Relaxed structures from a DFT study of an O vacancy near the interface of amorphous Al2O3 on amorphous InGa3Zn2O8

They can include metastable forms and reference structures, such as a clean host or a free molecule. Learned potentials proposed many of the starting structures, and made any amorphous part.

A reaction's end (Al52Ga30H2In10O157Zn20, charge +2), relaxed in r2SCAN:
271
Lattice="11 0 0 0 11 0 0 0 25.3497" pbc="T T T"
Ga 8.312 3.954 0.246
O 7.87 9.442 0.193
O 0.255 9.921 0.286
In 2.482 3.934 0.432
O 5.475 7.3 0.501
Zn 7.585 0.408 0.736
Zn 3.534 0.688 0.715
Ga 9.573 9.119 0.947
Ga 5.499 5.306 0.96
O 3.655 5.538 1.05
Ga 3.447 7.432 0.96
O 8.905 5.531 1.093
O 1.534 7.747 1.127
O 5.762 3.282 1.243
In 10.982 6.216 1.268
O 8.968 2.875 1.611
O 2.979 2.328 1.674
Zn 10.91 2.882 1.723
O 3.272 10.08 1.711
O 0.336 1 1.791
Zn 1.411 9.731 1.915
O 8.97 10.595 2.121
O 6.266 0.407 2.179
O 0.793 4.478 2.306
O 9.851 7.82 2.328
Ga 6.022 2.144 2.637
Zn 8.259 6.432 2.744
O 5.968 5.625 2.759
O 3.927 7.825 2.762
O 7.213 8.064 2.943
Ga 10.257 0.393 3.204
Zn 8.706 3.696 3.305
Ga 5.61 7.385 3.413
Ga 3.828 9.862 3.442
Ga 2.819 2.04 3.463
In 7.273 10.057 3.464
O 0.36 9.844 3.607
O 0.917 6.729 3.808
O 7.273 2.497 3.938
O 4.632 2.584 3.865
Zn 4.787 4.633 3.903
Ga 10.685 8.084 3.974
O 2.857 0.354 4.104
Ga 1.262 4.822 4.072
O 9.989 1.919 4.274
O 8.679 5.294 4.286
Zn 2.756 7.151 4.281
O 5.411 9.704 4.358
O 1.747 2.968 4.581
O 3.097 5.247 4.645
O 8.687 10.718 4.887
O 2.939 8.915 5.022
Zn 1.603 10.366 5.135
Ga 8.29 1.557 5.212
O 5.187 7.228 5.211
Ga 5.469 2.478 5.569
O 5.889 4.291 5.602
O 10.012 8.013 5.646
O 0.504 4.725 5.811
Zn 10.676 2.937 5.891
Ga 4.588 8.848 5.997
O 6.621 1.131 6.056
In 7.792 5.026 6.212
Zn 4.774 5.854 6.436
O 8.72 2.898 6.499
In 2.416 3.872 6.541
Zn 10.738 6.341 6.612
O 4.036 2.454 6.739
In 9.122 9.607 6.685
O 0.544 10.311 6.686
O 4.518 10.454 6.98
O 7.089 9.182 7.192
O 0.939 2.468 7.44
Ga 6.297 10.825 7.37
O 9.177 5.755 7.494
O 1.315 7.077 7.483
O 3.599 5.105 7.749
O 6.302 6.003 7.662
Zn 1.5 0.595 7.776
O 4.205 8.055 7.796
Ga 0.839 8.768 7.782
O 8.863 0.287 8.043
Ga 4.441 1.937 8.452
In 8.042 2.231 8.489
O 10.1 8.917 8.511
O 6.129 1.186 8.673
Zn 2.874 6.717 8.708
Ga 3.855 9.802 8.678
In 6.186 7.832 8.774
O 3.15 0.755 8.905
O 2.019 9.563 8.892
Ga 5.471 4.84 8.978
O 7.139 4.005 9.133
Ga 0.373 2.742 9.223
Zn 8.786 5.132 9.26
O 9.652 3.225 9.53
O 5.496 9.718 9.606
O 0.257 0.874 9.705
O 4.511 3.31 9.664
Ga 9.614 10.893 9.739
O 1.63 3.961 9.809
Ga 9.504 7.913 9.941
O 4.862 6.313 9.969
O 7.781 7.321 9.992
Zn 1.909 0.054 10.378
O 10.073 6.233 10.373
Zn 6.322 0.233 10.545
O 8.229 0.969 10.539
O 2.119 6.943 10.62
Ga 3.092 3.356 10.822
O 9.819 9.472 11.01
In 0.771 5.412 11.159
O 3.006 9.808 11.311
O 2.466 1.768 11.536
In 9.145 2.544 11.652
Zn 7.873 6.278 11.739
Ga 4.456 6.362 11.77
Ga 2.213 8.298 11.901
O 5.346 1.023 12.034
O 0.01 3.49 11.966
O 3.536 4.678 12.05
O 8.266 4.433 12.173
O 6.106 6.842 12.439
Zn 3.703 0.177 12.491
Ga 1.094 1.562 12.811
O 10.316 1.07 12.858
Ga 9.875 9.081 12.852
O 3.517 7.474 12.979
O 8.533 7.801 12.974
O 0.661 8.313 13.017
O 0.629 5.616 13.288
Ga 6.205 1.838 13.396
O 2.007 0.074 13.495
Ga 6.77 8.2 13.541
O 8.048 2.083 13.634
O 6.008 3.648 13.683
Al 0.055 4.023 13.669
Zn 4.136 4.127 13.764
Al 7.842 4.057 13.845
O 6.579 9.995 13.758
O 1.292 2.845 14.098
Al 0.739 7.027 14.283
O 9.73 9.989 14.45
Ga 9.461 0.9 14.597
O 9.578 3.978 14.63
O 7.534 5.574 14.81
Al 3.779 7.486 14.805
O 4.242 5.69 15.027
O 5.544 1.326 15.106
O 5.793 7.598 15.106
O 3.412 9.276 15.132
Al 2.073 10.468 15.115
O 2.131 6.762 15.285
O 10.374 7.233 15.35
Al 6.49 10.796 15.29
O 3.351 3.4 15.517
Al 5.916 5.781 15.629
Al 8.807 6.459 15.748
Al 1.513 2.475 15.847
O 8.074 0.328 15.918
O 10.591 1.845 15.948
Al 2.626 5.104 15.904
Al 9.999 8.945 15.938
O 2.416 0.946 16.027
O 0.754 9.641 16.004
Al 4.873 2.678 16.144
O 8.299 8.18 16.096
O 0.954 4.221 16.217
Al 9.86 3.502 16.411
O 5.873 4.116 16.474
O 5.774 9.794 16.53
Al 6.631 8.207 16.756
Al 4.111 9.354 16.78
O 8.135 2.809 16.988
O 9.04 5.126 16.951
O 4.149 7.653 17.09
O 6.737 6.366 17.2
Al 7.374 4.371 17.374
Al 7.988 1.137 17.489
O 4.528 1.922 17.679
O 2.767 5.272 17.657
Al 1.255 9.55 17.716
O 2.928 10.225 17.679
Al 2.941 1.051 17.883
O 1.657 2.393 17.862
O 10.287 8.979 17.944
O 10.406 3.426 18.224
Al 1.274 4.311 18.197
Al 2.994 6.938 18.191
O 1.53 7.921 18.275
O 6.666 0.446 18.446
O 9.385 0.828 18.505
Al 0.006 1.779 18.53
O 0.217 5.699 18.548
O 6.943 8.527 18.516
O 0.676 10.971 18.702
Al 9.564 5.027 18.933
Al 7.333 6.779 18.935
Al 10.848 7.371 18.913
O 7.572 4.754 19.098
O 9.081 6.831 19.059
Al 9.958 10.295 19.104
Al 5.299 1.453 19.268
H 8.432 9.136 19.371
O 4.684 9.295 19.619
Al 6.357 9.913 19.583
O 3.576 0.834 19.671
O 3.567 6.758 19.841
O 1.926 4.246 20.051
O 6.068 6.425 20.139
H 8.657 9.414 20.057
O 6.088 2.85 20.162
O 0.541 1.853 20.258
Al 6.23 4.655 20.523
Al 0.91 0.129 20.587
Al 4.957 7.768 20.605
O 2.006 9.731 20.614
O 5.96 0.387 20.705
O 9.864 4.713 20.669
O 0.215 7.477 20.662
Al 3.699 10.309 20.719
Al 3.009 5.438 20.839
O 10.289 10.368 20.837
O 6.623 8.863 21.139
Al 1.339 3.047 21.217
O 4.439 4.51 21.392
Al 6.763 1.783 21.483
Al 0.116 5.811 21.536
Al 1.713 8.146 21.544
O 3.691 8.429 21.813
O 1.889 6.288 21.928
O 8.371 2.412 21.965
Al 8.948 4.245 22.138
O 7.24 4.853 22.051
O 0.958 0.373 22.349
O 2.679 2.418 22.251
O 0.478 4.003 22.398
O 3.906 10.974 22.478
Al 4.174 3.276 22.629
Al 7.352 9.457 22.59
Al 10.549 10.195 22.674
O 5.607 2.206 22.825
O 9.832 5.997 22.793
O 9.07 9.073 22.849
O 7.254 0.243 22.922
O 5.138 6.635 23.028
O 0.788 8.81 23.035
Al 2.453 0.815 23.065
Al 5.43 0.248 23.393
Al 6.596 5.829 23.389
Al 4.314 8.095 23.413
Al 8.59 1.593 23.55
Al 9.345 7.453 23.587
O 5.782 9.284 23.76
O 9.297 3.671 23.944
O 9.97 0.542 23.976
O 7.608 7.201 23.966
Al 0.07 3.979 24.084
O 4.103 3.508 24.379
O 3.017 8.209 24.588
O 2.109 0.559 24.727
O 6.617 4.694 24.806
Al 1.121 8.445 24.782
O 7.506 2.045 24.908
Al 5.692 2.651 24.87
O 5.121 0.914 24.98
O 0.934 5.202 24.987
O 10.326 7.716 25.022
O 0.565 2.626 25.104
Al 6.668 8.282 25.071
Al 0.411 0.783 25.282

A reaction's end (Al52Ga30H2In10O157Zn20, charge +2), relaxed in r2SCAN:
271
Lattice="11 0 0 0 11 0 0 0 25.3497" pbc="T T T"
O 7.901 9.436 0.143
Ga 8.36 3.936 0.285
O 0.285 9.915 0.278
In 2.522 3.935 0.44
O 5.537 7.312 0.616
Zn 7.619 0.409 0.741
Zn 3.563 0.68 0.711
Ga 9.607 9.112 0.941
Ga 5.53 5.3 0.989
Ga 3.495 7.441 0.979
O 3.691 5.542 1.062
O 8.963 5.513 1.119
O 1.585 7.752 1.143
O 5.757 3.268 1.273
In 0.04 6.213 1.294
O 9.017 2.851 1.638
O 2.998 2.316 1.676
Zn 10.96 2.87 1.736
O 3.302 10.076 1.713
O 0.365 0.981 1.794
Zn 1.436 9.748 1.923
O 8.987 10.579 2.111
O 6.29 0.392 2.174
O 0.847 4.466 2.309
O 9.877 7.819 2.33
Ga 6.035 2.123 2.655
O 5.997 5.601 2.789
Zn 8.302 6.421 2.762
O 3.952 7.825 2.789
O 7.252 8.049 2.984
Ga 10.271 0.384 3.203
Zn 8.739 3.672 3.33
Ga 5.639 7.366 3.416
Ga 3.847 9.851 3.45
Ga 2.835 2.028 3.467
In 7.288 10.047 3.472
O 0.376 9.84 3.61
O 0.935 6.72 3.8
O 7.293 2.477 3.945
O 4.647 2.563 3.882
Zn 4.804 4.612 3.92
Ga 10.705 8.081 3.979
O 2.862 0.341 4.101
Ga 1.29 4.813 4.082
O 10.007 1.906 4.281
O 8.705 5.274 4.301
Zn 2.773 7.147 4.294
O 5.428 9.72 4.372
O 1.768 2.96 4.587
O 3.118 5.243 4.659
O 8.705 10.707 4.889
O 2.955 8.91 5.034
Zn 1.616 10.359 5.144
Ga 8.305 1.542 5.224
O 5.21 7.229 5.217
Ga 5.479 2.461 5.588
O 5.901 4.272 5.618
O 10.03 8.003 5.649
O 0.522 4.718 5.815
Zn 10.687 2.933 5.896
Ga 4.611 8.848 6.001
O 6.639 1.124 6.078
In 7.8 5.017 6.222
Zn 4.784 5.853 6.434
O 8.736 2.886 6.504
In 2.426 3.861 6.554
Zn 10.747 6.329 6.621
O 4.039 2.441 6.748
In 9.127 9.591 6.691
O 0.55 10.301 6.69
O 4.53 10.453 6.988
O 7.093 9.169 7.194
O 0.942 2.462 7.445
Ga 6.311 10.814 7.391
O 9.187 5.744 7.5
O 1.329 7.067 7.482
O 6.308 6.001 7.662
Zn 1.496 0.588 7.781
O 3.616 5.096 7.753
O 4.212 8.052 7.797
Ga 0.845 8.756 7.785
O 8.85 0.27 8.053
Ga 4.44 1.926 8.462
In 8.037 2.226 8.489
O 10.106 8.898 8.508
O 6.128 1.181 8.686
Zn 2.886 6.715 8.709
Ga 3.857 9.796 8.68
In 6.187 7.823 8.778
O 3.146 0.745 8.908
O 2.023 9.549 8.901
Ga 5.464 4.833 8.972
O 7.134 4.001 9.125
Ga 0.365 2.739 9.224
Zn 8.781 5.134 9.271
O 9.645 3.221 9.529
O 5.499 9.713 9.609
O 0.249 0.869 9.705
O 4.508 3.303 9.669
O 1.623 3.962 9.802
Ga 9.6 10.898 9.754
Ga 9.507 7.906 9.942
O 4.857 6.308 9.964
O 7.785 7.303 9.988
Zn 1.903 0.049 10.377
O 10.09 6.233 10.365
O 8.215 0.974 10.544
Zn 6.31 0.232 10.557
O 2.139 6.943 10.63
Ga 3.082 3.352 10.814
O 9.798 9.469 11.011
In 0.781 5.415 11.162
O 3.001 9.812 11.32
O 2.448 1.769 11.529
In 9.124 2.561 11.646
Zn 7.83 6.29 11.742
Ga 4.413 6.375 11.758
Ga 2.192 8.31 11.906
O 5.325 1.027 12.036
O 10.992 3.506 11.965
O 3.502 4.684 12.038
O 8.238 4.447 12.16
O 6.065 6.867 12.429
Zn 3.679 0.188 12.503
O 10.287 1.075 12.835
Ga 1.063 1.571 12.792
Ga 9.843 9.085 12.858
O 3.48 7.475 12.988
O 8.498 7.808 12.979
O 0.636 8.324 13.015
O 0.631 5.627 13.293
Ga 6.186 1.847 13.396
O 1.968 0.081 13.484
Ga 6.733 8.215 13.541
O 8.028 2.104 13.626
O 5.983 3.66 13.664
Al 0.041 4.038 13.67
Zn 4.109 4.121 13.744
Al 7.82 4.068 13.834
O 6.552 10.008 13.768
O 1.273 2.847 14.081
Al 0.713 7.045 14.285
O 9.7 9.998 14.45
Ga 9.439 0.912 14.582
O 9.554 4.023 14.617
O 7.502 5.582 14.8
Al 3.744 7.489 14.808
O 4.199 5.686 15.01
O 5.516 1.337 15.102
O 5.746 7.598 15.1
O 3.361 9.283 15.12
Al 2.019 10.47 15.103
O 2.095 6.769 15.303
O 10.345 7.262 15.343
Al 6.469 10.813 15.303
O 3.312 3.394 15.488
Al 5.875 5.775 15.602
Al 8.785 6.474 15.717
Al 1.462 2.457 15.832
O 8.058 0.355 15.904
O 10.563 1.868 15.901
Al 2.576 5.08 15.861
O 2.381 0.935 16.027
Al 9.953 8.969 15.963
O 0.709 9.662 16.014
Al 4.835 2.687 16.133
O 8.254 8.181 16.084
O 0.888 4.216 16.18
Al 9.86 3.54 16.395
O 5.844 4.116 16.451
O 5.736 9.796 16.522
Al 6.587 8.205 16.748
Al 4.066 9.373 16.758
O 8.137 2.868 16.95
O 9.025 5.175 16.958
O 4.085 7.67 17.081
O 6.686 6.348 17.181
Al 7.346 4.409 17.347
Al 8 1.199 17.46
O 2.702 5.246 17.61
O 4.471 1.972 17.675
Al 1.188 9.597 17.733
O 2.916 10.227 17.716
O 1.623 2.401 17.844
Al 2.913 1.063 17.879
O 10.217 9.025 17.975
Al 2.863 6.926 18.081
O 10.406 3.457 18.224
Al 1.213 4.311 18.186
O 6.619 0.552 18.349
O 1.458 7.956 18.256
O 9.403 0.909 18.466
O 6.867 8.483 18.498
Al 10.996 1.784 18.555
O 0.192 5.741 18.557
O 0.665 10.993 18.716
Al 9.545 5.057 18.929
Al 7.29 6.779 18.899
Al 10.789 7.424 18.932
O 7.52 4.796 19.087
O 9.033 6.855 19.123
Al 5.315 1.49 19.233
Al 9.734 10.316 19.173
Al 6.587 9.99 19.519
H 8.239 10.066 19.638
O 3.614 0.867 19.668
O 3.466 6.704 19.723
O 4.864 9.339 19.777
O 1.895 4.206 20.03
O 6.088 2.883 20.159
O 6.04 6.483 20.181
O 0.53 1.83 20.279
Al 4.761 7.699 20.425
Al 6.222 4.684 20.538
Al 0.906 0.077 20.555
O 2.092 9.719 20.622
O 6.067 0.399 20.692
O 9.849 4.723 20.66
O 0.21 7.486 20.677
Al 3.759 10.386 20.692
Al 2.967 5.398 20.792
H 7.797 8.32 20.923
O 10.318 10.301 20.86
Al 1.339 3.014 21.226
O 7.055 8.866 21.221
O 4.43 4.541 21.379
Al 6.801 1.824 21.455
Al 0.11 5.807 21.512
Al 1.731 8.125 21.547
O 3.709 8.238 21.806
O 1.875 6.245 21.897
O 8.398 2.43 21.97
Al 8.976 4.244 22.144
O 7.253 4.862 22.06
O 1.006 0.352 22.326
O 2.708 2.416 22.253
O 0.458 3.969 22.391
O 3.951 10.944 22.462
Al 4.197 3.296 22.63
Al 10.619 10.185 22.684
O 5.628 2.206 22.8
O 9.85 5.973 22.802
Al 7.501 9.529 22.804
O 7.304 0.276 23
O 0.863 8.795 23.049
O 9.186 9.059 22.969
Al 2.491 0.799 23.052
O 5.144 6.528 23.277
Al 5.468 0.289 23.37
Al 4.349 8.029 23.412
Al 6.65 5.79 23.45
Al 8.642 1.645 23.576
Al 9.405 7.413 23.645
O 5.838 9.245 23.726
O 10.017 0.57 23.979
O 9.324 3.646 23.962
O 7.663 7.173 24.004
Al 0.102 3.97 24.091
O 4.143 3.51 24.382
O 3.077 8.22 24.606
O 2.142 0.551 24.715
Al 1.182 8.441 24.797
O 7.533 2.058 24.937
Al 5.721 2.657 24.899
O 6.677 4.662 24.861
O 5.143 0.919 24.967
O 0.971 5.196 24.987
O 0.606 2.625 25.117
O 10.396 7.683 25.056
Al 6.687 8.247 25.09
Al 0.444 0.782 25.278

A reaction's end (Al52Ga30H2In10O157Zn20, charge +2), relaxed in r2SCAN:
271
Lattice="11 0 0 0 11 0 0 0 25.3497" pbc="T T T"
Ga 8.312 3.954 0.247
O 7.869 9.442 0.194
O 0.254 9.921 0.287
In 2.482 3.933 0.433
O 5.475 7.299 0.502
Zn 7.583 0.407 0.737
Zn 3.534 0.688 0.716
Ga 9.572 9.119 0.948
Ga 5.498 5.306 0.961
Ga 3.446 7.432 0.961
O 3.655 5.538 1.051
O 8.904 5.531 1.095
O 1.533 7.747 1.128
O 5.761 3.282 1.244
In 10.981 6.216 1.269
O 8.967 2.875 1.613
O 2.978 2.328 1.675
Zn 10.909 2.882 1.723
O 3.271 10.08 1.712
O 0.335 1 1.792
Zn 1.41 9.731 1.917
O 8.968 10.595 2.122
O 6.265 0.407 2.181
O 0.792 4.478 2.307
O 9.85 7.82 2.329
Ga 6.021 2.144 2.639
Zn 8.257 6.432 2.745
O 5.967 5.625 2.76
O 3.926 7.825 2.763
O 7.212 8.064 2.946
Ga 10.256 0.393 3.205
Zn 8.705 3.696 3.307
Ga 5.609 7.385 3.415
Ga 3.827 9.862 3.443
Ga 2.818 2.04 3.464
In 7.272 10.058 3.466
O 0.359 9.844 3.608
O 0.915 6.729 3.808
O 7.272 2.498 3.939
O 4.631 2.585 3.866
Zn 4.786 4.633 3.904
Ga 10.683 8.085 3.975
O 2.856 0.354 4.105
Ga 1.261 4.821 4.073
O 9.988 1.919 4.276
O 8.678 5.293 4.287
Zn 2.755 7.151 4.281
O 5.41 9.703 4.359
O 1.746 2.968 4.582
O 3.095 5.247 4.646
O 8.686 10.718 4.888
O 2.937 8.914 5.022
Zn 1.602 10.366 5.136
Ga 8.289 1.557 5.213
O 5.186 7.228 5.212
Ga 5.468 2.478 5.571
O 5.887 4.291 5.603
O 10.01 8.014 5.647
O 0.503 4.724 5.812
Zn 10.675 2.936 5.893
Ga 4.586 8.847 5.998
O 6.619 1.131 6.056
In 7.791 5.026 6.213
Zn 4.773 5.854 6.438
O 8.719 2.898 6.5
In 2.414 3.871 6.543
Zn 10.736 6.34 6.613
O 4.034 2.454 6.74
In 9.12 9.607 6.686
O 0.543 10.311 6.687
O 4.516 10.454 6.981
O 7.088 9.183 7.193
O 0.938 2.468 7.442
Ga 6.295 10.824 7.37
O 9.175 5.755 7.495
O 1.312 7.077 7.483
O 6.301 6.003 7.663
Zn 1.5 0.595 7.777
O 3.596 5.105 7.75
O 4.203 8.054 7.798
Ga 0.837 8.768 7.782
O 8.863 0.287 8.043
Ga 4.439 1.937 8.453
In 8.041 2.231 8.49
O 10.099 8.918 8.513
O 6.128 1.186 8.674
Zn 2.872 6.717 8.709
Ga 3.853 9.802 8.68
In 6.184 7.832 8.775
O 3.148 0.755 8.906
O 2.018 9.563 8.893
Ga 5.47 4.84 8.98
O 7.138 4.005 9.135
Ga 0.371 2.741 9.225
Zn 8.785 5.13 9.261
O 9.651 3.225 9.531
O 5.494 9.718 9.608
O 0.256 0.874 9.707
O 4.51 3.31 9.665
Ga 9.613 10.893 9.739
O 1.629 3.961 9.811
Ga 9.502 7.914 9.943
O 4.861 6.313 9.97
O 7.78 7.322 9.993
Zn 1.908 0.054 10.379
O 10.069 6.233 10.377
Zn 6.321 0.232 10.546
O 8.228 0.968 10.54
O 2.115 6.943 10.62
Ga 3.091 3.356 10.824
O 9.819 9.472 11.011
In 0.769 5.412 11.16
O 3.005 9.807 11.311
O 2.466 1.768 11.538
In 9.144 2.543 11.654
Zn 7.875 6.277 11.74
Ga 4.457 6.361 11.771
Ga 2.213 8.297 11.901
O 5.346 1.023 12.035
O 0.009 3.489 11.968
O 3.536 4.678 12.052
O 8.265 4.431 12.174
O 6.107 6.84 12.441
Zn 3.702 0.177 12.491
Ga 1.094 1.561 12.813
O 10.315 1.069 12.859
Ga 9.875 9.081 12.853
O 3.517 7.474 12.979
O 8.534 7.8 12.976
O 0.661 8.312 13.019
O 0.628 5.615 13.289
Ga 6.205 1.837 13.397
O 2.007 0.074 13.495
Ga 6.771 8.199 13.542
O 8.047 2.083 13.635
O 6.008 3.647 13.684
Al 0.055 4.023 13.67
Zn 4.135 4.126 13.765
Al 7.841 4.056 13.846
O 6.579 9.994 13.758
O 1.292 2.845 14.099
Al 0.739 7.027 14.284
O 9.73 9.988 14.452
Ga 9.461 0.9 14.598
O 9.578 3.977 14.632
O 7.534 5.573 14.811
Al 3.779 7.486 14.805
O 4.242 5.689 15.028
O 5.544 1.325 15.107
O 5.793 7.597 15.107
O 3.411 9.275 15.133
Al 2.073 10.467 15.116
O 2.131 6.762 15.285
Al 6.49 10.796 15.291
O 10.374 7.233 15.351
O 3.351 3.399 15.518
Al 5.915 5.78 15.63
Al 8.806 6.458 15.749
Al 1.513 2.474 15.848
O 8.073 0.328 15.918
O 10.591 1.844 15.95
Al 2.626 5.103 15.905
Al 9.999 8.944 15.94
O 2.416 0.946 16.028
O 0.754 9.64 16.005
Al 4.873 2.678 16.145
O 8.298 8.179 16.097
O 0.954 4.22 16.218
Al 9.859 3.501 16.412
O 5.873 4.115 16.475
O 5.774 9.793 16.531
Al 6.63 8.207 16.757
Al 4.111 9.354 16.781
O 8.134 2.808 16.989
O 9.039 5.125 16.952
O 4.149 7.652 17.092
O 6.737 6.365 17.201
Al 7.374 4.37 17.375
Al 7.987 1.136 17.491
O 4.528 1.921 17.68
O 2.767 5.272 17.658
Al 1.255 9.55 17.717
O 2.928 10.224 17.68
Al 2.941 1.051 17.884
O 1.656 2.393 17.863
O 10.286 8.979 17.945
O 10.406 3.425 18.225
Al 1.274 4.311 18.198
Al 2.994 6.938 18.192
O 1.529 7.921 18.275
O 6.666 0.445 18.448
O 9.385 0.827 18.506
Al 0.005 1.778 18.531
O 0.216 5.698 18.549
O 6.941 8.526 18.516
O 0.676 10.971 18.703
Al 9.564 5.026 18.934
Al 7.333 6.779 18.936
Al 10.848 7.371 18.914
O 7.572 4.754 19.099
O 9.08 6.831 19.06
Al 9.958 10.294 19.106
Al 5.298 1.452 19.269
H 8.433 9.134 19.373
O 4.683 9.295 19.62
Al 6.356 9.913 19.584
O 3.576 0.834 19.672
O 3.566 6.758 19.843
O 1.925 4.245 20.052
O 6.067 6.425 20.14
H 8.656 9.412 20.06
O 6.088 2.849 20.162
O 0.541 1.853 20.259
Al 6.229 4.654 20.524
Al 0.91 0.129 20.588
Al 4.957 7.768 20.606
O 2.006 9.73 20.616
O 5.96 0.387 20.706
O 9.863 4.712 20.67
O 0.215 7.477 20.663
Al 3.699 10.308 20.721
Al 3.008 5.437 20.84
O 10.289 10.368 20.838
O 6.623 8.862 21.14
Al 1.338 3.047 21.218
O 4.439 4.51 21.393
Al 6.763 1.783 21.483
Al 0.115 5.81 21.536
Al 1.713 8.145 21.546
O 3.69 8.428 21.814
O 1.889 6.287 21.929
O 8.37 2.411 21.967
Al 8.948 4.245 22.14
O 7.239 4.853 22.052
O 0.958 0.373 22.35
O 2.678 2.417 22.252
O 0.477 4.003 22.399
O 3.905 10.974 22.48
Al 4.174 3.276 22.63
Al 7.351 9.457 22.59
Al 10.549 10.194 22.675
O 5.607 2.205 22.826
O 9.832 5.997 22.793
O 9.069 9.072 22.85
O 7.254 0.242 22.923
O 5.138 6.634 23.03
O 0.787 8.809 23.036
Al 2.453 0.815 23.067
Al 5.429 0.248 23.394
Al 6.595 5.828 23.39
Al 4.313 8.095 23.415
Al 8.588 1.59 23.551
Al 9.345 7.453 23.588
O 5.782 9.283 23.761
O 9.296 3.673 23.945
O 9.969 0.541 23.977
O 7.607 7.201 23.966
Al 0.069 3.98 24.085
O 4.103 3.507 24.38
O 3.017 8.208 24.589
O 2.109 0.559 24.729
O 6.616 4.694 24.807
Al 1.12 8.445 24.783
O 7.506 2.045 24.909
Al 5.692 2.651 24.871
O 5.121 0.914 24.981
O 0.934 5.202 24.988
O 10.325 7.716 25.023
O 0.564 2.626 25.105
Al 6.667 8.282 25.072
Al 0.41 0.783 25.283
